Relaxed structures from a DFT study of PH3 adsorbed on Si-terminated tetragonal MoSi2(112)

They can include metastable forms and reference structures, such as a clean host or a free molecule. Learned potentials proposed many of the starting structures, and made any amorphous part.

A slab (H3Mo24PSi60), relaxed in rev-vdW-DF2 with the first 48 atoms held:
88
Lattice="12.8556 0 0 -3.222 9.6417 0 0 0 25" pbc="T T F"
Si 3.178 3.18 6
Si 9.606 3.18 6
Si -0.039 6.394 6
Si 6.389 6.394 6
Si 3.172 9.608 6
Si 9.6 9.608 6
Si 5.609 2.397 6.673
Si 12.036 2.397 6.673
Si 2.392 5.611 6.673
Si 8.82 5.611 6.673
Si -0.825 8.825 6.673
Si 5.603 8.825 6.673
Mo 1.581 1.583 7.321
Mo 8.009 1.583 7.321
Mo 4.793 4.797 7.321
Mo 11.22 4.797 7.321
Mo 1.576 8.011 7.321
Mo 8.004 8.011 7.321
Si 3.982 0.769 7.968
Si 10.41 0.769 7.968
Si 0.765 3.983 7.968
Si 7.193 3.983 7.968
Si 3.977 7.197 7.968
Si 10.404 7.197 7.968
Si 3.196 3.199 8.641
Si 9.624 3.199 8.641
Si -0.02 6.413 8.641
Si 6.407 6.413 8.641
Si 3.191 9.627 8.641
Si 9.619 9.627 8.641
Mo 5.597 2.385 9.289
Mo 12.024 2.385 9.289
Mo 2.38 5.599 9.289
Mo 8.808 5.599 9.289
Mo -0.836 8.813 9.289
Mo 5.591 8.813 9.289
Si 1.57 1.571 9.937
Si 7.997 1.571 9.937
Si 4.781 4.785 9.937
Si 11.209 4.785 9.937
Si 1.564 7.999 9.937
Si 7.992 7.999 9.937
Si 4 0.787 10.609
Si 10.428 0.787 10.609
Si 0.784 4.001 10.609
Si 7.212 4.001 10.609
Si 3.995 7.215 10.609
Si 10.423 7.215 10.609
Mo 3.187 3.181 11.259
Mo 9.62 3.178 11.271
Mo -0.032 6.404 11.259
Mo 6.399 6.41 11.258
Mo 3.186 9.619 11.262
Mo 9.605 9.621 11.286
Si 2.395 5.614 11.849
Si 5.621 2.398 11.853
Si 12.012 2.417 11.859
Si 8.822 5.62 11.861
Si -0.827 8.825 11.858
Si 5.607 8.824 11.905
Si 1.632 1.578 12.658
Si 4.797 4.785 12.733
Si 11.234 4.785 12.737
Si 1.584 7.994 12.712
Si 8.014 1.578 12.761
Si 7.992 7.999 12.755
Mo 3.992 7.215 13.127
Mo 4.028 0.811 13.176
Mo 0.837 4.046 13.153
Mo 7.227 4.028 13.166
Mo -2.401 7.228 13.171
Mo 10.462 0.82 13.273
Si 3.212 3.18 13.853
Si 9.645 3.191 13.851
Si 0.003 6.349 13.857
Si 6.425 6.4 13.854
Si 9.659 9.531 13.864
Si 3.195 9.614 13.852
Si -0.344 2.239 14.3
Si 5.692 2.437 14.35
Si -0.53 8.677 14.338
Si 2.577 5.573 14.354
Si 8.991 5.553 14.363
Si 5.544 8.723 14.449
P 10.429 0.689 15.738
H 11.432 1.59 16.339
H 7.582 9.147 16.439
H 9.307 1.099 16.512

A slab (H3Mo24PSi60), relaxed in rev-vdW-DF2 with the first 48 atoms held:
88
Lattice="12.8556 0 0 -3.222 9.6417 0 0 0 25" pbc="T T F"
Si 3.178 3.18 6
Si 9.606 3.18 6
Si -0.039 6.394 6
Si 6.389 6.394 6
Si 3.172 9.608 6
Si 9.6 9.608 6
Si 5.609 2.397 6.673
Si 12.036 2.397 6.673
Si 2.392 5.611 6.673
Si 8.82 5.611 6.673
Si -0.825 8.825 6.673
Si 5.603 8.825 6.673
Mo 1.581 1.583 7.321
Mo 8.009 1.583 7.321
Mo 4.793 4.797 7.321
Mo 11.22 4.797 7.321
Mo 1.576 8.011 7.321
Mo 8.004 8.011 7.321
Si 3.982 0.769 7.968
Si 10.41 0.769 7.968
Si 0.765 3.983 7.968
Si 7.193 3.983 7.968
Si 3.977 7.197 7.968
Si 10.404 7.197 7.968
Si 3.196 3.199 8.641
Si 9.624 3.199 8.641
Si -0.02 6.413 8.641
Si 6.407 6.413 8.641
Si 3.191 9.627 8.641
Si 9.619 9.627 8.641
Mo 5.597 2.385 9.289
Mo 12.024 2.385 9.289
Mo 2.38 5.599 9.289
Mo 8.808 5.599 9.289
Mo -0.836 8.813 9.289
Mo 5.591 8.813 9.289
Si 1.57 1.571 9.937
Si 7.997 1.571 9.937
Si 4.781 4.785 9.937
Si 11.209 4.785 9.937
Si 1.564 7.999 9.937
Si 7.992 7.999 9.937
Si 4 0.787 10.609
Si 10.428 0.787 10.609
Si 0.784 4.001 10.609
Si 7.212 4.001 10.609
Si 3.995 7.215 10.609
Si 10.423 7.215 10.609
Mo 3.189 3.19 11.268
Mo 9.619 3.185 11.259
Mo -0.028 6.404 11.261
Mo 6.397 6.404 11.263
Mo 3.188 9.621 11.281
Mo 9.608 9.616 11.263
Si 5.602 2.413 11.818
Si 8.826 5.619 11.846
Si -0.832 8.829 11.85
Si 12.034 2.402 11.852
Si 2.393 5.614 11.854
Si 5.604 8.824 11.855
Si 1.586 1.569 12.733
Si 8.037 1.58 12.698
Si 4.802 4.782 12.74
Si 11.229 4.781 12.735
Si 1.58 7.993 12.72
Si 8.014 7.993 12.725
Mo 4.015 0.803 13.167
Mo 10.448 0.807 13.172
Mo 0.808 4.022 13.169
Mo 7.239 4.016 13.162
Mo -2.41 7.235 13.178
Mo 4.02 7.234 13.18
Si 3.223 3.144 13.866
Si 9.649 3.149 13.858
Si 6.433 6.347 13.862
Si 0.005 6.365 13.858
Si 3.188 9.557 13.873
Si 9.639 9.58 13.86
Si 5.874 2.241 14.304
Si -0.608 2.307 14.332
Si 2.588 5.523 14.338
Si 9.017 5.513 14.318
Si -0.603 8.732 14.324
Si 5.848 8.703 14.331
P 5.656 2.368 16.653
H 5.091 3.592 17.098
H 4.916 1.437 17.438
H 6.886 2.392 17.365

A slab (H3Mo24PSi60), relaxed in rev-vdW-DF2 with the first 48 atoms held:
88
Lattice="12.8556 0 0 -3.222 9.6417 0 0 0 25" pbc="T T F"
Si 3.178 3.18 6
Si 9.606 3.18 6
Si -0.039 6.394 6
Si 6.389 6.394 6
Si 3.172 9.608 6
Si 9.6 9.608 6
Si 5.609 2.397 6.673
Si 12.036 2.397 6.673
Si 2.392 5.611 6.673
Si 8.82 5.611 6.673
Si -0.825 8.825 6.673
Si 5.603 8.825 6.673
Mo 1.581 1.583 7.321
Mo 8.009 1.583 7.321
Mo 4.793 4.797 7.321
Mo 11.22 4.797 7.321
Mo 1.576 8.011 7.321
Mo 8.004 8.011 7.321
Si 3.982 0.769 7.968
Si 10.41 0.769 7.968
Si 0.765 3.983 7.968
Si 7.193 3.983 7.968
Si 3.977 7.197 7.968
Si 10.404 7.197 7.968
Si 3.196 3.199 8.641
Si 9.624 3.199 8.641
Si -0.02 6.413 8.641
Si 6.407 6.413 8.641
Si 3.191 9.627 8.641
Si 9.619 9.627 8.641
Mo 5.597 2.385 9.289
Mo 12.024 2.385 9.289
Mo 2.38 5.599 9.289
Mo 8.808 5.599 9.289
Mo -0.836 8.813 9.289
Mo 5.591 8.813 9.289
Si 1.57 1.571 9.937
Si 7.997 1.571 9.937
Si 4.781 4.785 9.937
Si 11.209 4.785 9.937
Si 1.564 7.999 9.937
Si 7.992 7.999 9.937
Si 4 0.787 10.609
Si 10.428 0.787 10.609
Si 0.784 4.001 10.609
Si 7.212 4.001 10.609
Si 3.995 7.215 10.609
Si 10.423 7.215 10.609
Mo 3.186 3.19 11.263
Mo 9.617 3.19 11.261
Mo -0.023 6.407 11.28
Mo 6.397 6.402 11.263
Mo 3.186 9.613 11.259
Mo 9.612 9.618 11.268
Si 5.614 2.405 11.846
Si 8.813 5.614 11.85
Si -0.831 8.841 11.818
Si 12.037 2.401 11.854
Si 2.392 5.61 11.855
Si 5.601 8.83 11.852
Si 1.591 1.568 12.74
Si 8.018 1.567 12.735
Si 4.803 4.779 12.725
Si 11.225 4.779 12.72
Si 1.605 8.007 12.697
Si 8.008 7.996 12.733
Mo 4.027 0.802 13.162
Mo 10.452 0.808 13.168
Mo 0.808 4.021 13.18
Mo 7.234 4.02 13.178
Mo 4.015 7.234 13.172
Mo 10.438 7.231 13.166
Si 3.222 3.132 13.862
Si 9.65 3.15 13.858
Si -0.023 6.343 13.872
Si 6.429 6.365 13.86
Si 3.216 9.576 13.858
Si 9.645 9.571 13.866
Si -0.62 2.307 14.338
Si 5.808 2.297 14.318
Si 2.638 5.487 14.331
Si 9.044 5.516 14.324
Si -0.556 8.667 14.305
Si 5.816 8.733 14.332
P -0.792 8.758 16.656
H 1.831 0.317 17.121
H -1.517 7.792 17.411
H 0.429 8.796 17.384

A slab (H3Mo24PSi60), relaxed in rev-vdW-DF2 with the first 48 atoms held:
88
Lattice="12.8556 0 0 -3.222 9.6417 0 0 0 25" pbc="T T F"
Si 3.178 3.18 6
Si 9.606 3.18 6
Si -0.039 6.394 6
Si 6.389 6.394 6
Si 3.172 9.608 6
Si 9.6 9.608 6
Si 5.609 2.397 6.673
Si 12.036 2.397 6.673
Si 2.392 5.611 6.673
Si 8.82 5.611 6.673
Si -0.825 8.825 6.673
Si 5.603 8.825 6.673
Mo 1.581 1.583 7.321
Mo 8.009 1.583 7.321
Mo 4.793 4.797 7.321
Mo 11.22 4.797 7.321
Mo 1.576 8.011 7.321
Mo 8.004 8.011 7.321
Si 3.982 0.769 7.968
Si 10.41 0.769 7.968
Si 0.765 3.983 7.968
Si 7.193 3.983 7.968
Si 3.977 7.197 7.968
Si 10.404 7.197 7.968
Si 3.196 3.199 8.641
Si 9.624 3.199 8.641
Si -0.02 6.413 8.641
Si 6.407 6.413 8.641
Si 3.191 9.627 8.641
Si 9.619 9.627 8.641
Mo 5.597 2.385 9.289
Mo 12.024 2.385 9.289
Mo 2.38 5.599 9.289
Mo 8.808 5.599 9.289
Mo -0.836 8.813 9.289
Mo 5.591 8.813 9.289
Si 1.57 1.571 9.937
Si 7.997 1.571 9.937
Si 4.781 4.785 9.937
Si 11.209 4.785 9.937
Si 1.564 7.999 9.937
Si 7.992 7.999 9.937
Si 4 0.787 10.609
Si 10.428 0.787 10.609
Si 0.784 4.001 10.609
Si 7.212 4.001 10.609
Si 3.995 7.215 10.609
Si 10.423 7.215 10.609
Mo 3.186 3.19 11.263
Mo 9.617 3.19 11.261
Mo -0.023 6.407 11.281
Mo 6.397 6.402 11.263
Mo 3.186 9.613 11.259
Mo 9.612 9.618 11.268
Si 5.614 2.405 11.846
Si 8.813 5.615 11.85
Si -0.831 8.841 11.817
Si 12.037 2.401 11.854
Si 2.392 5.61 11.855
Si 5.601 8.83 11.852
Si 1.591 1.568 12.739
Si 8.018 1.567 12.735
Si 4.803 4.779 12.726
Si 11.225 4.779 12.72
Si 1.604 8.008 12.697
Si 8.009 7.996 12.733
Mo 4.028 0.802 13.162
Mo 10.453 0.808 13.169
Mo 0.809 4.02 13.18
Mo 7.234 4.021 13.178
Mo -2.418 7.231 13.167
Mo 4.015 7.234 13.172
Si 3.222 3.132 13.862
Si 9.65 3.151 13.858
Si -0.023 6.343 13.873
Si 6.428 6.366 13.86
Si 3.216 9.576 13.858
Si 9.645 9.571 13.866
Si -0.62 2.307 14.338
Si 5.807 2.299 14.318
Si 2.637 5.488 14.331
Si 9.043 5.517 14.324
Si -0.558 8.668 14.303
Si 5.815 8.734 14.332
P -0.769 8.777 16.655
H 1.87 0.346 17.114
H -1.489 7.826 17.434
H 0.464 8.814 17.362

A slab (H3Mo24PSi60), relaxed in rev-vdW-DF2 with the first 48 atoms held:
88
Lattice="12.8556 0 0 -3.222 9.6417 0 0 0 25" pbc="T T F"
Si 3.178 3.18 6
Si 9.606 3.18 6
Si -0.039 6.394 6
Si 6.389 6.394 6
Si 3.172 9.608 6
Si 9.6 9.608 6
Si 5.609 2.397 6.673
Si 12.036 2.397 6.673
Si 2.392 5.611 6.673
Si 8.82 5.611 6.673
Si -0.825 8.825 6.673
Si 5.603 8.825 6.673
Mo 1.581 1.583 7.321
Mo 8.009 1.583 7.321
Mo 4.793 4.797 7.321
Mo 11.22 4.797 7.321
Mo 1.576 8.011 7.321
Mo 8.004 8.011 7.321
Si 3.982 0.769 7.968
Si 10.41 0.769 7.968
Si 0.765 3.983 7.968
Si 7.193 3.983 7.968
Si 3.977 7.197 7.968
Si 10.404 7.197 7.968
Si 3.196 3.199 8.641
Si 9.624 3.199 8.641
Si -0.02 6.413 8.641
Si 6.407 6.413 8.641
Si 3.191 9.627 8.641
Si 9.619 9.627 8.641
Mo 5.597 2.385 9.289
Mo 12.024 2.385 9.289
Mo 2.38 5.599 9.289
Mo 8.808 5.599 9.289
Mo -0.836 8.813 9.289
Mo 5.591 8.813 9.289
Si 1.57 1.571 9.937
Si 7.997 1.571 9.937
Si 4.781 4.785 9.937
Si 11.209 4.785 9.937
Si 1.564 7.999 9.937
Si 7.992 7.999 9.937
Si 4 0.787 10.609
Si 10.428 0.787 10.609
Si 0.784 4.001 10.609
Si 7.212 4.001 10.609
Si 3.995 7.215 10.609
Si 10.423 7.215 10.609
Mo 3.189 3.19 11.261
Mo 9.614 3.19 11.263
Mo -0.031 6.402 11.263
Mo 6.405 6.407 11.281
Mo 3.184 9.618 11.268
Mo 9.614 9.613 11.259
Si 12.042 2.405 11.846
Si 2.385 5.615 11.85
Si 5.596 8.841 11.817
Si 5.609 2.401 11.854
Si 8.82 5.61 11.855
Si -0.826 8.83 11.852
Si 1.59 1.567 12.735
Si 8.019 1.568 12.74
Si 4.797 4.779 12.72
Si 11.231 4.779 12.726
Si 1.581 7.997 12.733
Si 8.032 8.008 12.697
Mo 4.024 0.808 13.168
Mo 10.455 0.802 13.162
Mo 0.807 4.021 13.178
Mo 7.236 4.02 13.18
Mo -2.413 7.234 13.172
Mo 4.01 7.231 13.166
Si 9.649 3.133 13.862
Si 3.222 3.151 13.858
Si 6.405 6.343 13.873
Si 0 6.366 13.86
Si 3.217 9.572 13.865
Si 9.643 9.577 13.858
Si -0.623 2.299 14.318
Si 5.805 2.308 14.338
Si 2.614 5.518 14.325
Si 9.064 5.489 14.332
Si -0.614 8.735 14.332
Si 5.869 8.668 14.304
P 5.642 8.781 16.654
H 8.284 0.354 17.107
H 4.908 7.835 17.427
H 6.867 8.812 17.374
